Relaxed structures from a DFT study of Zr on Mo's site at the ⟨100⟩ edge dislocation in Mo (Im-3m)

They can include metastable forms and reference structures, such as a clean host or a free molecule. Learned potentials proposed many of the starting structures, and made any amorphous part.

The defect in the dipole's cell (Mo587Zr), relaxed in PBEsol with the first 384 atoms held:
588
Lattice="33.1361 0 0 0.0801 30.9729 2.2131 0 0 8.8525" pbc="T T T"
Mo 2.434 0.115 2.214
Mo 15.677 0.063 2.215
Mo 5.752 0.269 2.214
Mo 12.323 0.321 2.215
Mo 9.05 0.395 2.215
Mo 30.522 2.029 2.214
Mo 17.471 2.063 2.214
Mo 0.67 2.172 2.214
Mo 3.99 2.324 2.214
Mo 14.122 2.3 2.215
Mo 7.349 2.524 2.214
Mo 10.694 2.629 2.215
Mo 22.416 4.029 2.215
Mo 25.617 4.036 2.215
Mo 19.206 4.133 2.215
Mo 28.83 4.128 2.214
Mo 15.973 4.303 2.215
Mo 32.056 4.253 2.214
Mo 2.166 4.386 2.214
Mo 5.458 4.538 2.214
Mo 12.685 4.525 2.216
Mo 8.857 4.796 2.215
Mo 24.039 6.228 2.215
Mo 20.884 6.273 2.215
Mo 27.196 6.273 2.215
Mo 17.724 6.394 2.215
Mo 30.359 6.372 2.214
Mo 0.39 6.494 2.215
Mo 3.573 6.622 2.215
Mo 11.289 6.626 2.218
Mo 14.548 6.554 2.215
Mo 6.757 6.777 2.215
Mo 19.416 8.543 2.215
Mo 22.511 8.459 2.215
Mo 25.614 8.457 2.215
Mo 28.721 8.528 2.214
Mo 31.82 8.642 2.214
Mo 16.344 8.687 2.215
Mo 1.76 8.773 2.214
Mo 13.34 8.846 2.216
Mo 4.787 8.926 2.214
Mo 7.712 9.121 2.216
Mo 10.466 9.086 2.216
Mo 21.018 10.728 2.215
Mo 24.078 10.677 2.214
Mo 27.144 10.715 2.214
Mo 30.202 10.817 2.214
Mo 17.98 10.856 2.215
Mo 0.104 10.951 2.214
Mo 14.979 11.032 2.215
Mo 3.113 11.105 2.214
Mo 12.019 11.245 2.215
Mo 6.087 11.284 2.215
Mo 9.059 11.44 2.216
Mo 22.566 12.93 2.214
Mo 25.606 12.921 2.214
Mo 19.54 13.039 2.215
Mo 28.644 13.005 2.214
Mo 31.664 13.139 2.214
Mo 16.539 13.212 2.215
Mo 1.531 13.295 2.214
Mo 13.554 13.409 2.215
Mo 4.524 13.46 2.214
Mo 7.526 13.598 2.215
Mo 10.556 13.59 2.215
Mo 33.128 15.487 2.214
Mo 2.993 15.645 2.214
Mo 15.066 15.583 2.214
Mo 6.005 15.781 2.215
Mo 9.036 15.83 2.215
Mo 12.066 15.757 2.214
Mo 1.456 17.835 2.215
Mo 13.58 17.935 2.214
Mo 4.477 17.969 2.215
Mo 10.555 18.044 2.214
Mo 7.514 18.054 2.215
Mo 2.918 20.157 2.215
Mo 12.102 20.246 2.214
Mo 5.977 20.26 2.215
Mo 9.043 20.297 2.214
Mo 4.4 22.446 2.214
Mo 7.506 22.517 2.214
Mo 10.61 22.515 2.213
Mo 2.761 24.602 2.214
Mo 5.925 24.702 2.214
Mo 9.081 24.747 2.214
Mo 12.236 24.702 2.214
Mo 4.29 26.847 2.214
Mo 7.504 26.938 2.214
Mo 10.705 26.945 2.214
Mo 2.599 28.945 2.214
Mo 5.874 29.08 2.214
Mo 12.366 29.101 2.214
Mo 9.124 29.161 2.214
Mo 0.778 0.038 4.427
Mo 4.091 0.192 4.427
Mo 13.983 0.196 4.428
Mo 7.407 0.346 4.428
Mo 10.68 0.395 4.428
Mo 32.161 2.1 4.427
Mo 2.322 2.247 4.427
Mo 15.801 2.174 4.428
Mo 5.661 2.414 4.427
Mo 12.339 2.514 4.428
Mo 9 2.595 4.428
Mo 24.013 4.018 4.428
Mo 20.811 4.069 4.428
Mo 27.222 4.077 4.428
Mo 17.583 4.215 4.428
Mo 30.44 4.188 4.428
Mo 0.538 4.319 4.428
Mo 14.342 4.405 4.428
Mo 3.791 4.456 4.427
Mo 7.144 4.661 4.428
Mo 10.455 4.899 4.429
Mo 22.459 6.238 4.428
Mo 25.615 6.241 4.428
Mo 19.301 6.326 4.428
Mo 28.774 6.317 4.427
Mo 31.938 6.432 4.428
Mo 16.128 6.475 4.428
Mo 1.97 6.557 4.427
Mo 12.932 6.615 4.43
Mo 5.148 6.69 4.428
Mo 8.415 6.878 4.427
Mo 24.06 8.447 4.428
Mo 20.96 8.493 4.428
Mo 27.167 8.486 4.428
Mo 17.872 8.609 4.428
Mo 30.271 8.582 4.427
Mo 0.225 8.705 4.427
Mo 3.281 8.844 4.428
Mo 14.824 8.769 4.429
Mo 11.86 8.926 4.429
Mo 6.259 9.002 4.428
Mo 9.098 9.301 4.43
Mo 22.546 10.692 4.428
Mo 25.611 10.685 4.427
Mo 19.496 10.786 4.428
Mo 28.675 10.76 4.427
Mo 16.474 10.94 4.428
Mo 31.725 10.88 4.427
Mo 1.613 11.026 4.427
Mo 13.495 11.123 4.428
Mo 4.602 11.191 4.428
Mo 7.555 11.398 4.428
Mo 10.557 11.389 4.429
Mo 24.086 12.912 4.427
Mo 21.05 12.973 4.428
Mo 27.127 12.953 4.427
Mo 18.036 13.118 4.428
Mo 30.156 13.068 4.427
Mo 0.031 13.216 4.427
Mo 15.046 13.31 4.428
Mo 3.028 13.378 4.427
Mo 6.022 13.54 4.428
Mo 12.062 13.508 4.428
Mo 9.043 13.622 4.428
Mo 31.628 15.407 4.428
Mo 16.56 15.487 4.427
Mo 1.492 15.567 4.427
Mo 4.498 15.715 4.428
Mo 13.567 15.676 4.427
Mo 7.518 15.821 4.428
Mo 10.553 15.811 4.428
Mo 33.089 17.759 4.428
Mo 2.965 17.906 4.428
Mo 15.084 17.856 4.427
Mo 5.994 18.022 4.428
Mo 12.071 18.002 4.427
Mo 9.035 18.062 4.428
Mo 1.396 20.094 4.428
Mo 4.446 20.214 4.428
Mo 13.624 20.189 4.427
Mo 7.51 20.289 4.427
Mo 10.575 20.283 4.427
Mo 2.85 22.392 4.428
Mo 5.954 22.488 4.427
Mo 9.06 22.527 4.427
Mo 12.161 22.481 4.427
Mo 4.346 24.657 4.427
Mo 7.506 24.734 4.427
Mo 10.661 24.736 4.427
Mo 2.68 26.786 4.427
Mo 5.898 26.898 4.427
Mo 12.31 26.905 4.427
Mo 9.107 26.956 4.427
Mo 0.96 28.874 4.427
Mo 4.24 29.016 4.427
Mo 14.005 29.014 4.428
Mo 7.503 29.132 4.427
Mo 10.745 29.151 4.428
Mo 2.434 0.115 6.641
Mo 15.677 0.063 6.641
Mo 5.753 0.269 6.64
Mo 12.323 0.321 6.641
Mo 9.05 0.395 6.641
Mo 30.522 2.029 6.641
Mo 17.471 2.063 6.641
Mo 0.67 2.172 6.641
Mo 3.99 2.324 6.64
Mo 14.122 2.3 6.641
Mo 7.349 2.524 6.641
Mo 10.694 2.629 6.641
Mo 22.416 4.029 6.641
Mo 25.617 4.036 6.641
Mo 19.206 4.133 6.641
Mo 28.83 4.128 6.641
Mo 15.973 4.303 6.641
Mo 32.056 4.253 6.641
Mo 2.166 4.386 6.641
Mo 5.458 4.538 6.64
Mo 12.685 4.525 6.642
Mo 8.857 4.797 6.641
Mo 24.039 6.228 6.641
Mo 20.884 6.273 6.641
Mo 27.196 6.273 6.641
Mo 17.724 6.394 6.641
Mo 30.359 6.372 6.64
Mo 0.39 6.494 6.641
Mo 3.573 6.622 6.641
Mo 11.289 6.626 6.643
Mo 14.548 6.554 6.642
Mo 6.757 6.777 6.641
Mo 19.416 8.543 6.641
Mo 22.511 8.459 6.641
Mo 25.614 8.457 6.641
Mo 28.721 8.528 6.641
Mo 31.82 8.642 6.64
Mo 16.344 8.687 6.642
Mo 1.76 8.773 6.64
Mo 13.34 8.846 6.643
Mo 4.787 8.926 6.641
Mo 7.712 9.121 6.642
Mo 10.466 9.086 6.643
Mo 21.018 10.728 6.641
Mo 24.078 10.677 6.641
Mo 27.144 10.715 6.64
Mo 30.202 10.817 6.64
Mo 17.98 10.856 6.641
Mo 0.104 10.951 6.64
Mo 14.979 11.032 6.641
Mo 3.113 11.105 6.64
Mo 12.019 11.245 6.641
Mo 6.087 11.284 6.641
Mo 9.059 11.44 6.642
Mo 22.566 12.93 6.641
Mo 25.606 12.921 6.64
Mo 19.54 13.039 6.641
Mo 28.644 13.005 6.64
Mo 31.664 13.139 6.64
Mo 16.539 13.212 6.641
Mo 1.531 13.295 6.64
Mo 13.554 13.409 6.641
Mo 4.524 13.46 6.64
Mo 7.526 13.598 6.641
Mo 10.556 13.59 6.641
Mo 33.128 15.487 6.64
Mo 2.993 15.645 6.641
Mo 15.066 15.583 6.64
Mo 6.005 15.781 6.641
Mo 9.036 15.83 6.641
Mo 12.066 15.757 6.641
Mo 1.456 17.835 6.641
Mo 13.58 17.935 6.64
Mo 4.477 17.969 6.641
Mo 10.555 18.044 6.64
Mo 7.514 18.054 6.641
Mo 2.918 20.157 6.641
Mo 12.102 20.246 6.64
Mo 5.977 20.26 6.641
Mo 9.043 20.297 6.64
Mo 4.4 22.446 6.641
Mo 7.506 22.517 6.64
Mo 10.61 22.515 6.64
Mo 2.761 24.602 6.641
Mo 5.925 24.702 6.64
Mo 9.081 24.747 6.64
Mo 12.236 24.702 6.64
Mo 4.29 26.847 6.64
Mo 7.504 26.938 6.64
Mo 10.705 26.945 6.64
Mo 2.599 28.945 6.64
Mo 5.874 29.08 6.64
Mo 12.366 29.101 6.641
Mo 9.124 29.161 6.64
Mo 0.778 0.038 8.854
Mo 4.091 0.192 8.854
Mo 13.983 0.196 8.854
Mo 7.407 0.346 8.854
Mo 10.68 0.395 8.855
Mo 32.161 2.1 8.854
Mo 2.322 2.247 8.854
Mo 15.801 2.174 8.855
Mo 5.661 2.414 8.854
Mo 12.339 2.514 8.855
Mo 9 2.595 8.855
Mo 24.013 4.018 8.855
Mo 20.811 4.069 8.854
Mo 27.222 4.077 8.854
Mo 17.583 4.215 8.854
Mo 30.44 4.188 8.854
Mo 0.538 4.319 8.854
Mo 14.341 4.405 8.855
Mo 3.791 4.456 8.854
Mo 7.144 4.661 8.855
Mo 10.456 4.897 8.856
Mo 22.459 6.238 8.855
Mo 25.615 6.241 8.855
Mo 19.301 6.326 8.855
Mo 28.774 6.317 8.854
Mo 31.938 6.432 8.855
Mo 16.128 6.475 8.855
Mo 1.97 6.557 8.854
Mo 12.932 6.615 8.857
Mo 5.148 6.69 8.855
Mo 8.415 6.878 8.854
Mo 24.06 8.447 8.855
Mo 20.96 8.493 8.855
Mo 27.167 8.486 8.854
Mo 17.872 8.609 8.855
Mo 30.271 8.582 8.854
Mo 0.225 8.705 8.854
Mo 3.281 8.844 8.854
Mo 14.824 8.769 8.856
Mo 11.86 8.926 8.856
Mo 6.259 9.002 8.855
Mo 9.098 9.301 8.856
Mo 22.546 10.692 8.854
Mo 25.611 10.685 8.854
Mo 19.496 10.786 8.855
Mo 28.675 10.76 8.854
Mo 16.474 10.94 8.855
Mo 31.725 10.88 8.854
Mo 1.613 11.026 8.854
Mo 13.495 11.123 8.855
Mo 4.602 11.192 8.854
Mo 7.555 11.398 8.854
Mo 10.557 11.389 8.855
Mo 24.086 12.912 8.854
Mo 21.05 12.973 8.854
Mo 27.127 12.953 8.854
Mo 18.036 13.118 8.855
Mo 30.156 13.068 8.854
Mo 0.031 13.216 8.854
Mo 15.046 13.31 8.855
Mo 3.028 13.378 8.854
Mo 6.022 13.54 8.855
Mo 12.062 13.508 8.855
Mo 9.043 13.622 8.855
Mo 31.628 15.407 8.854
Mo 16.56 15.487 8.854
Mo 1.492 15.567 8.854
Mo 4.498 15.715 8.855
Mo 13.567 15.676 8.854
Mo 7.518 15.821 8.855
Mo 10.553 15.811 8.854
Mo 33.089 17.759 8.855
Mo 2.965 17.906 8.854
Mo 15.084 17.856 8.854
Mo 5.994 18.022 8.855
Mo 12.071 18.002 8.854
Mo 9.035 18.062 8.854
Mo 1.396 20.094 8.855
Mo 4.446 20.214 8.854
Mo 13.624 20.189 8.854
Mo 7.51 20.289 8.854
Mo 10.575 20.283 8.854
Mo 2.85 22.392 8.854
Mo 5.954 22.488 8.854
Mo 9.06 22.527 8.854
Mo 12.161 22.481 8.854
Mo 4.346 24.657 8.854
Mo 7.506 24.734 8.854
Mo 10.661 24.736 8.853
Mo 2.68 26.786 8.854
Mo 5.898 26.898 8.854
Mo 12.31 26.905 8.854
Mo 9.107 26.956 8.854
Mo 0.96 28.874 8.854
Mo 4.24 29.016 8.854
Mo 14.005 29.014 8.854
Mo 7.503 29.132 8.854
Mo 10.745 29.151 8.854
Mo 24.001 1.825 2.215
Mo 20.752 1.888 2.214
Mo 27.25 1.892 2.215
Mo 24.085 15.136 2.214
Mo 21.053 15.211 2.216
Mo 27.12 15.186 2.215
Mo 30.13 15.328 2.214
Mo 18.053 15.389 2.214
Mo 22.563 17.37 2.215
Mo 25.599 17.359 2.219
Mo 28.601 17.511 2.215
Mo 19.566 17.561 2.216
Mo 31.591 17.68 2.215
Mo 16.581 17.764 2.214
Mo 24.072 19.503 2.234
Mo 21.108 19.719 2.212
Mo 27.04 19.682 2.218
Mo 18.145 19.939 2.214
Mo 30.01 19.869 2.216
Mo 33.017 20.024 2.214
Mo 15.141 20.119 2.213
Mo 22.679 21.879 2.197
Mo 25.428 21.855 2.224
Mo 19.797 22.117 2.208
Mo 28.335 22.054 2.212
Mo 31.357 22.204 2.214
Mo 1.299 22.334 2.214
Mo 16.784 22.288 2.212
Mo 13.709 22.432 2.213
Mo 26.355 24.206 2.235
Mo 18.583 24.42 2.21
Mo 29.545 24.354 2.208
Mo 32.728 24.482 2.215
Mo 15.403 24.581 2.212
Mo 24.176 26.22 2.219
Mo 27.638 26.43 2.216
Mo 20.475 26.453 2.231
Mo 30.944 26.588 2.213
Mo 1.06 26.721 2.214
Mo 17.169 26.67 2.214
Mo 13.922 26.841 2.214
Mo 22.415 28.414 2.247
Mo 25.75 28.455 2.219
Mo 29.116 28.644 2.214
Mo 19.012 28.682 2.213
Mo 32.445 28.8 2.213
Mo 15.655 28.909 2.214
Mo 24.073 30.605 2.213
Mo 20.79 30.684 2.216
Mo 27.362 30.697 2.21
Mo 17.44 30.913 2.214
Mo 30.681 30.856 2.214
Mo 21.803 24.288 2.284
Mo 22.377 1.839 4.429
Mo 25.623 1.846 4.429
Mo 19.111 1.971 4.425
Mo 28.883 1.958 4.427
Mo 25.605 15.147 4.427
Mo 22.567 15.158 4.427
Mo 19.552 15.296 4.428
Mo 28.626 15.257 4.427
Mo 24.081 17.336 4.427
Mo 27.103 17.427 4.427
Mo 21.059 17.459 4.427
Mo 30.096 17.594 4.428
Mo 18.074 17.661 4.427
Mo 22.567 19.571 4.426
Mo 25.572 19.57 4.427
Mo 19.628 19.843 4.426
Mo 28.525 19.781 4.428
Mo 16.648 20.035 4.427
Mo 31.509 19.951 4.428
Mo 24.023 21.668 4.425
Mo 21.265 22.018 4.425
Mo 26.86 21.962 4.427
Mo 29.835 22.133 4.428
Mo 18.299 22.199 4.426
Mo 32.891 22.271 4.428
Mo 15.251 22.366 4.427
Mo 24.655 24.11 4.429
Mo 20.173 24.338 4.425
Mo 27.94 24.285 4.427
Mo 31.13 24.419 4.428
Mo 1.175 24.543 4.427
Mo 16.996 24.498 4.427
Mo 13.823 24.649 4.427
Mo 22.595 26.132 4.426
Mo 25.926 26.324 4.428
Mo 29.304 26.514 4.428
Mo 18.802 26.572 4.427
Mo 32.575 26.655 4.427
Mo 15.542 26.759 4.427
Mo 24.099 28.415 4.427
Mo 20.758 28.505 4.428
Mo 27.442 28.556 4.428
Mo 30.788 28.724 4.427
Mo 17.324 28.8 4.427
Mo 22.435 30.624 4.427
Mo 25.717 30.638 4.427
Mo 19.127 30.793 4.427
Mo 29.026 30.778 4.428
Mo 32.34 30.933 4.427
Mo 24.002 1.825 6.641
Mo 20.752 1.889 6.641
Mo 27.25 1.894 6.641
Mo 24.085 15.136 6.64
Mo 21.053 15.211 6.639
Mo 27.12 15.186 6.639
Mo 30.13 15.328 6.641
Mo 18.053 15.389 6.642
Mo 22.563 17.37 6.638
Mo 25.599 17.359 6.636
Mo 28.601 17.511 6.641
Mo 19.565 17.561 6.637
Mo 31.591 17.68 6.641
Mo 16.581 17.764 6.64
Mo 24.072 19.503 6.618
Mo 21.108 19.719 6.641
Mo 27.04 19.682 6.636
Mo 18.145 19.939 6.639
Mo 30.01 19.869 6.641
Mo 33.017 20.025 6.642
Mo 15.141 20.119 6.641
Mo 25.427 21.855 6.629
Mo 19.797 22.117 6.643
Mo 28.335 22.054 6.643
Mo 31.357 22.204 6.642
Mo 1.299 22.334 6.641
Mo 16.784 22.288 6.641
Mo 13.709 22.432 6.641
Mo 26.355 24.206 6.622
Mo 21.804 24.29 6.564
Mo 18.583 24.42 6.643
Mo 29.545 24.354 6.646
Mo 32.728 24.482 6.64
Mo 15.403 24.581 6.641
Mo 24.178 26.221 6.637
Mo 27.638 26.43 6.639
Mo 20.473 26.453 6.622
Mo 30.944 26.588 6.642
Mo 1.06 26.721 6.64
Mo 17.169 26.67 6.641
Mo 13.922 26.841 6.641
Mo 22.415 28.414 6.607
Mo 25.751 28.456 6.636
Mo 29.116 28.644 6.641
Mo 19.011 28.683 6.64
Mo 32.445 28.801 6.641
Mo 15.655 28.909 6.641
Mo 24.073 30.604 6.642
Mo 20.79 30.684 6.638
Mo 27.362 30.697 6.646
Mo 17.44 30.913 6.641
Mo 30.681 30.856 6.641
Mo 22.679 21.879 6.653
Mo 22.376 1.839 8.852
Mo 25.623 1.846 8.853
Mo 19.111 1.971 8.856
Mo 28.883 1.958 8.855
Mo 25.605 15.143 8.853
Mo 22.566 15.154 8.853
Mo 19.552 15.295 8.854
Mo 28.625 15.255 8.853
Mo 24.079 17.33 8.853
Mo 21.055 17.449 8.853
Mo 27.108 17.417 8.853
Mo 30.096 17.595 8.854
Mo 18.073 17.661 8.853
Mo 22.56 19.543 8.852
Mo 25.59 19.52 8.854
Mo 19.633 19.846 8.852
Mo 28.519 19.789 8.854
Mo 16.65 20.036 8.853
Mo 31.508 19.95 8.854
Mo 24.085 21.495 8.852
Mo 21.302 22.033 8.852
Mo 26.847 21.984 8.853
Mo 29.833 22.127 8.854
Mo 18.314 22.203 8.852
Mo 32.892 22.272 8.854
Mo 15.255 22.367 8.853
Zr 24.022 24.07 8.852
Mo 20.236 24.343 8.852
Mo 27.939 24.291 8.854
Mo 31.132 24.418 8.854
Mo 1.175 24.543 8.853
Mo 17.015 24.503 8.853
Mo 13.827 24.649 8.853
Mo 22.263 26.332 8.852
Mo 25.921 26.307 8.854
Mo 29.308 26.516 8.854
Mo 18.824 26.568 8.853
Mo 32.574 26.655 8.854
Mo 15.549 26.759 8.853
Mo 24.076 28.405 8.854
Mo 20.741 28.529 8.853
Mo 27.415 28.532 8.854
Mo 30.782 28.725 8.854
Mo 17.334 28.797 8.854
Mo 22.44 30.61 8.854
Mo 25.712 30.628 8.854
Mo 19.122 30.8 8.854
Mo 29.022 30.779 8.854
Mo 32.34 30.934 8.854
